Relaxed structures: Cmcm LaRh(010) on Pm-3m BaSnO3(110)

3 cells of LaRh(010) on 2 of BaSnO3(110), with [001] along [001]; the film is strained by +0.6% and −2.0% in the plane and +1.2% along its normal. The learned potential PET-MAD placed the film on the substrate, for up to three pairs of terminations. DFT then relaxed up to 6 Å on each side of the interface, with the rest of the substrate held and the rest of the film rigid, and the same atoms of each slab alone.

The interface (14 Ba, 12 La, 42 O, 12 Rh and 14 Sn atoms), relaxed in r2SCAN+rVV10:
94
Lattice="4.1233 0 0 0 11.6624 0 0 0 44.8" pbc="T T F"
O 2.063 4.471 7.257
O 2.063 10.302 7.257
Ba 0.001 5.684 8.265
Ba 0.001 11.515 8.265
O 0.001 2.621 8.409
O 0.001 8.452 8.409
Sn 2.063 2.974 8.506
Sn 2.063 8.805 8.506
O 2.062 1.304 9.704
O 2.062 7.136 9.704
O 2.058 4.23 10.077
O 2.058 10.061 10.077
O 4.123 0.017 11.336
Sn 2.061 5.826 11.34
O 4.123 5.848 11.336
Sn 2.061 11.657 11.34
Ba 4.121 2.889 11.386
Ba 4.121 8.72 11.386
O 2.062 1.458 12.809
O 2.062 4.373 12.809
O 2.062 7.289 12.809
O 2.062 10.205 12.809
Ba 0 0 14.267
O 0 2.916 14.267
Sn 2.062 2.916 14.267
Ba 0 5.831 14.267
O 0 8.747 14.267
Sn 2.062 8.747 14.267
O 2.062 1.458 15.724
O 2.062 4.373 15.724
O 2.062 7.289 15.724
O 2.062 10.205 15.724
O 0 0 17.182
Sn 2.062 0 17.182
Ba 0 2.916 17.182
O 0 5.831 17.182
Sn 2.062 5.831 17.182
Ba 0 8.747 17.182
O 2.062 1.458 18.64
O 2.062 4.373 18.64
O 2.062 7.289 18.64
O 2.062 10.205 18.64
Ba 0 0 20.098
O 0 2.916 20.098
Sn 2.062 2.916 20.098
Ba 0 5.831 20.098
O 0 8.747 20.098
Sn 2.062 8.747 20.098
O 2.062 1.458 21.556
O 2.062 4.373 21.556
O 2.062 7.289 21.556
O 2.062 10.205 21.556
Sn 2.05 0.002 23.009
Ba 0.003 2.878 23.026
Sn 2.067 5.828 22.98
Ba 0.001 8.801 23.032
O 4.114 11.661 22.979
O 0.006 5.83 23.051
O 2.037 1.47 24.485
O 2.075 4.392 24.524
O 2.071 7.27 24.521
O 2.049 10.206 24.521
Ba 4.061 0.049 25.683
Ba 0.01 5.885 25.688
O 0.008 9.015 25.978
Sn 2.072 8.667 26.091
Sn 2.088 3.092 26.188
O 0.027 2.838 26.318
O 2.103 4.857 27.43
O 1.365 11.508 27.846
La 0.148 9.589 28.706
Rh 2.032 7.739 28.775
La 0.219 1.694 28.85
La 0.079 5.556 28.911
Rh 2.107 3.59 29.354
Rh 2.496 11.486 29.671
Rh 0.12 7.476 31.235
Rh 0.056 3.639 31.403
Rh 0.28 11.365 31.564
La 2.202 9.378 31.932
La 2.16 5.585 32.012
La 2.196 1.676 32.06
La 0.108 3.59 34.595
La 0.108 7.477 34.595
La 0.108 11.365 34.595
Rh 2.17 1.647 35.12
Rh 2.17 5.534 35.12
Rh 2.17 9.422 35.12
Rh 0.102 1.628 37.136
Rh 0.102 5.515 37.136
Rh 0.102 9.403 37.136
La 2.174 3.577 37.714
La 2.174 7.464 37.714
La 2.174 11.352 37.714

The strained slab of Cmcm LaRh(010) alone (12 La and 12 Rh atoms), relaxed in r2SCAN+rVV10:
24
Lattice="4.1233 0 0 0 11.6624 0 0 0 22.4" pbc="T T F"
La 0.108 1.714 6.695
La 0.111 5.602 6.695
La 0.107 9.489 6.695
Rh 2.172 3.662 7.299
Rh 2.168 7.55 7.301
Rh 2.144 11.437 7.301
Rh 0.109 3.668 9.286
Rh 0.106 7.556 9.287
Rh 0.089 11.443 9.287
La 2.164 1.724 9.864
La 2.169 5.612 9.864
La 2.164 9.499 9.864
La 0.104 3.668 12.468
La 0.104 7.555 12.468
La 0.104 11.443 12.468
Rh 2.166 1.725 12.993
Rh 2.166 5.612 12.993
Rh 2.166 9.5 12.993
Rh 0.098 1.706 15.009
Rh 0.098 5.593 15.009
Rh 0.098 9.481 15.009
La 2.17 3.655 15.587
La 2.17 7.543 15.587
La 2.17 11.43 15.587
